Relaxed surfaces of Sr2La2O5 (Cmcm)

Miller indices refer to the conventional cell with roughly a = 3.6 Å, b = 11.7 Å, c = 14.7 Å. A slab's termination, or an adsorbate's site, needn't be the most stable one. Unless it was free, the lattice is the bulk crystal's, which may come from another functional.

A (154) slab (24 La, 60 O and 24 Sr atoms), relaxed in r2SCAN:
108
Lattice="10.6644 0 0 1.0516 16.888 0 0 0 25.9243" pbc="T T F"
O 8.454 13.236 7.923
La 8.017 15.346 8.211
O 5.746 0.622 8.262
Sr 3.433 1.262 8.275
La 9.576 2.932 8.422
O 1.013 2.063 8.501
Sr 10.804 13.167 8.498
Sr 4.804 4.951 8.576
O 0.944 10.841 8.59
O 7.329 3.826 8.8
La 11.057 6.73 8.809
O 2.498 5.694 8.91
O 8.784 7.041 8.897
O 4.149 8.975 9.043
La 3.211 11.001 9.033
O 10.081 15.553 8.963
O 2.499 13.654 9.395
Sr 6.423 8.626 9.591
Sr 1.412 16.759 9.69
O 5.235 12.071 9.755
O 4.247 2.926 9.946
O 10.229 4.587 9.897
La 4.691 14.36 9.925
La 6.533 1.953 9.988
Sr 7.675 12.264 9.988
O 3.929 16.69 9.977
O 8.981 1.564 10.068
Sr 1.898 3.791 10.276
O 5.611 6.17 10.35
O 7.126 14.7 10.317
La 8 5.619 10.436
O 8.289 9.945 10.467
La 10.676 10.141 10.545
O 0.904 7.834 10.62
Sr 3.366 7.572 10.799
O 10.231 12.592 10.933
O 2.408 10.983 11.311
Sr 9.189 15.897 11.431
La 1.778 13.433 11.687
La 3.61 0.997 11.922
O 0.993 15.746 11.861
O 5.95 0.52 11.978
O 7.154 3.623 12.003
O 5.553 8.917 12.02
Sr 9.613 2.876 12.126
Sr 4.867 11.346 12.146
O 4.188 13.809 12.082
O 2.637 5.159 12.221
O 1.377 2.054 12.327
La 5.029 4.754 12.299
O 8.637 6.899 12.381
La 7.934 9.193 12.652
Sr 11.062 6.864 12.838
O 7.19 11.772 12.927
O 10.158 9.948 12.997
Sr 6.286 14.856 13.086
La 9.414 12.527 13.272
O 8.711 14.821 13.543
La 0.603 0.079 13.626
O 4.255 2.778 13.597
O 4.046 16.561 13.704
Sr 6.684 1.956 13.798
O 2.496 7.911 13.843
Sr 1.817 10.375 13.778
O 9.143 1.209 13.921
O 10.346 4.312 13.947
O 1.13 12.803 13.904
La 2.022 3.835 14.002
O 5.691 5.974 14.063
La 4.905 8.287 14.237
Sr 8.159 5.823 14.493
O 4.276 10.737 14.614
O 7.117 9.128 14.992
Sr 3.317 14.148 15.125
O 5.78 13.886 15.304
La 6.672 11.579 15.379
O 9.059 11.775 15.457
La 9.348 16.101 15.488
Sr 3.734 1.041 15.649
O 10.222 7.02 15.607
O 1.073 15.55 15.574
La 9.764 2.88 15.936
O 7.316 3.269 15.856
O 2.754 5.03 15.947
Sr 9.673 9.457 15.937
O 6.068 0.246 16.027
O 1.385 1.906 15.979
La 1.992 7.36 16
Sr 5.272 4.961 16.234
O 1.449 9.649 16.169
Sr 10.925 13.094 16.333
O 4.185 8.066 16.53
La 3.472 10.719 16.892
O 2.535 12.745 16.882
O 7.268 6.167 16.961
O 8.564 14.679 17.028
O 4.186 16.026 17.014
O 8.968 1.006 17.125
La 6.291 14.99 17.116
O 5.739 10.879 17.335
Sr 1.879 16.769 17.348
O 4.619 2.769 17.423
Sr 6.545 8.553 17.426
La 6.72 1.9 17.502
Sr 2.199 3.57 17.649
O 10.551 4.21 17.662
La 9.332 6.374 17.713
O 8.894 8.484 18.001
